Relaxed structures: P-3m1 HfTe2(0001) on F-43m AlAs(111)A

4 cells of HfTe2(0001) on 4 of AlAs(111)A, with [2-1-10] along [10-1]; the film is strained by +1.1% and +1.1% in the plane and −0.9% along its normal. The learned potential PET-MAD placed the film on the substrate, for up to three pairs of terminations. DFT then relaxed up to 6 Å on each side of the interface, with the rest of the substrate held and the rest of the film rigid, and the same atoms of each slab alone.

The interface (28 Al, 28 As, 8 Hf and 16 Te atoms), relaxed in r2SCAN+rVV10:
80
Lattice="8.0146 0 0 4.0073 6.9409 0 0 0 48" pbc="T T F"
Al 8.012 4.636 6.997
As 4.006 2.316 7.761
As 8.014 2.434 7.994
As 6.105 5.73 7.997
As 9.919 5.732 7.996
Al 8.009 0.007 8.498
Al 4.006 0.179 8.884
Al 2.153 3.388 8.88
Al 5.858 3.384 8.88
As 0 0 11.076
As 4.008 0.005 11.308
As 2.009 3.467 11.306
As 6.006 3.466 11.306
Al 2.004 1.157 12.055
Al 6.011 1.157 12.055
Al 4.007 4.627 12.055
Al 8.015 4.627 12.055
As 2.004 1.157 14.509
As 6.011 1.157 14.509
As 4.007 4.627 14.509
As 8.015 4.627 14.509
Al 4.007 2.314 15.327
Al 8.015 2.314 15.327
Al 6.011 5.784 15.327
Al 10.018 5.784 15.327
As 4.007 2.314 17.781
As 8.015 2.314 17.781
As 6.011 5.784 17.781
As 10.018 5.784 17.781
Al 0 0 18.599
Al 4.007 0 18.599
Al 2.004 3.47 18.599
Al 6.011 3.47 18.599
As 0 0 21.053
As 4.007 0 21.053
As 2.004 3.47 21.053
As 6.011 3.47 21.053
Al 2.004 1.157 21.871
Al 6.011 1.157 21.871
Al 4.007 4.627 21.871
Al 8.015 4.627 21.871
As 6.022 1.148 24.319
As 1.999 1.151 24.317
As 4.008 4.636 24.32
As 8.03 4.633 24.33
Al 4.013 2.313 25.096
Al 8.013 2.311 25.178
Al 6.01 5.779 25.178
Al 10.027 5.786 25.213
As 8.035 2.114 27.629
As 3.993 2.299 27.578
As 5.853 5.893 27.63
As 10.304 5.943 27.651
Al 6.079 3.504 28.034
Al 9.92 3.582 27.983
Al 8.067 6.79 27.983
Te 0.021 0.001 30.819
Te 2.019 3.473 30.855
Te 6.023 3.467 30.863
Te 8.034 6.937 30.855
Hf 1.977 1.131 32.58
Hf 6.066 1.118 32.589
Hf 8.025 4.622 32.599
Hf 4.01 4.677 32.589
Te 4.008 2.303 34.257
Te 8.013 2.31 34.313
Te 6.017 5.768 34.313
Te 10.007 5.766 34.321
Te 5.995 3.452 37.571
Te 10.003 3.452 37.571
Te 7.999 6.922 37.571
Te 12.006 6.922 37.571
Hf 1.988 1.129 39.297
Hf 5.995 1.129 39.297
Hf 3.991 4.6 39.297
Hf 7.999 4.6 39.297
Te 3.993 2.292 41.032
Te 8 2.292 41.032
Te 5.996 5.763 41.032
Te 10.004 5.763 41.032

The strained slab of P-3m1 HfTe2(0001) alone (8 Hf and 16 Te atoms), relaxed in r2SCAN+rVV10:
24
Lattice="8.0146 0 0 4.0073 6.9409 0 0 0 24" pbc="T T F"
Te 2.018 3.463 6.888
Te 6.023 3.462 6.889
Te 4.02 6.934 6.89
Te 8.028 6.935 6.888
Hf 2.018 1.149 8.622
Hf 6.027 1.146 8.622
Hf 4.022 4.617 8.622
Hf 8.028 4.618 8.618
Te 4.022 2.307 10.349
Te 8.028 2.308 10.349
Te 6.025 5.778 10.348
Te 10.031 5.777 10.348
Te 2.029 3.466 13.651
Te 6.036 3.466 13.651
Te 4.032 6.936 13.651
Te 8.04 6.936 13.651
Hf 2.029 1.143 15.377
Hf 6.036 1.143 15.377
Hf 4.032 4.614 15.377
Hf 8.04 4.614 15.377
Te 4.033 2.306 17.112
Te 8.041 2.306 17.112
Te 6.037 5.777 17.112
Te 10.044 5.777 17.112

The interface (28 Al, 28 As, 8 Hf and 16 Te atoms), relaxed in r2SCAN+rVV10:
80
Lattice="8.0146 0 0 4.0073 6.9409 0 0 0 48" pbc="T T F"
As 4.052 2.343 7.204
As 7.966 2.342 7.205
As 6.01 5.733 7.204
Al 0.438 0.255 8.282
Al 3.571 0.254 8.282
Al 2.001 2.975 8.28
Al 6.008 3.475 8.254
As 6.01 3.473 10.715
As 10.016 3.497 10.685
As 8.032 6.933 10.688
As 12.004 6.933 10.688
Al 2.002 1.162 11.509
Al 6.01 1.178 11.503
Al 4.021 4.622 11.504
Al 7.997 4.621 11.504
As 2.004 1.157 13.967
As 6.011 1.157 13.967
As 4.007 4.627 13.967
As 8.015 4.627 13.967
Al 4.007 2.314 14.785
Al 8.015 2.314 14.785
Al 6.011 5.784 14.785
Al 10.018 5.784 14.785
As 4.007 2.314 17.239
As 8.015 2.314 17.239
As 6.011 5.784 17.239
As 10.018 5.784 17.239
Al 0 0 18.057
Al 4.007 0 18.057
Al 2.004 3.47 18.057
Al 6.011 3.47 18.057
As 0 0 20.511
As 4.007 0 20.511
As 2.004 3.47 20.511
As 6.011 3.47 20.511
Al 2.004 1.157 21.329
Al 6.011 1.157 21.329
Al 4.007 4.627 21.329
Al 8.015 4.627 21.329
As 2.004 1.157 23.783
As 6.011 1.157 23.783
As 4.007 4.627 23.783
As 8.015 4.627 23.783
Al 9.998 5.767 24.5
Al 4.011 2.317 24.624
Al 8.03 2.329 24.59
Al 6.026 5.779 24.655
As 9.944 5.686 26.901
As 8.134 2.247 27.042
As 4.096 2.319 27.124
As 6.09 5.69 27.172
Al 3.971 6.805 27.668
Al 4.078 0.021 27.948
Al 2.082 3.463 27.873
Al 6.164 3.33 28.01
As 6.617 0.367 29.565
Te 2.322 3.864 30.603
Te 6.342 3.804 30.711
Te 4.011 0.294 30.76
Te 0.796 0.683 30.802
Hf 10.457 6.345 32.056
Hf 4.276 2.684 32.42
Hf 8.365 2.855 32.59
Hf 6.259 6.034 32.648
Te 6.33 1.547 34.053
Te 4.159 4.997 34.108
Te 8.482 5.166 34.125
Te 2.351 1.55 34.194
Te 0.332 0.402 37.404
Te 4.339 0.402 37.404
Te 2.336 3.873 37.404
Te 6.343 3.873 37.404
Hf 4.339 2.725 39.13
Hf 8.346 2.725 39.13
Hf 6.343 6.195 39.13
Hf 10.35 6.195 39.13
Te 2.336 1.562 40.865
Te 6.344 1.562 40.865
Te 4.34 5.032 40.865
Te 8.347 5.032 40.865
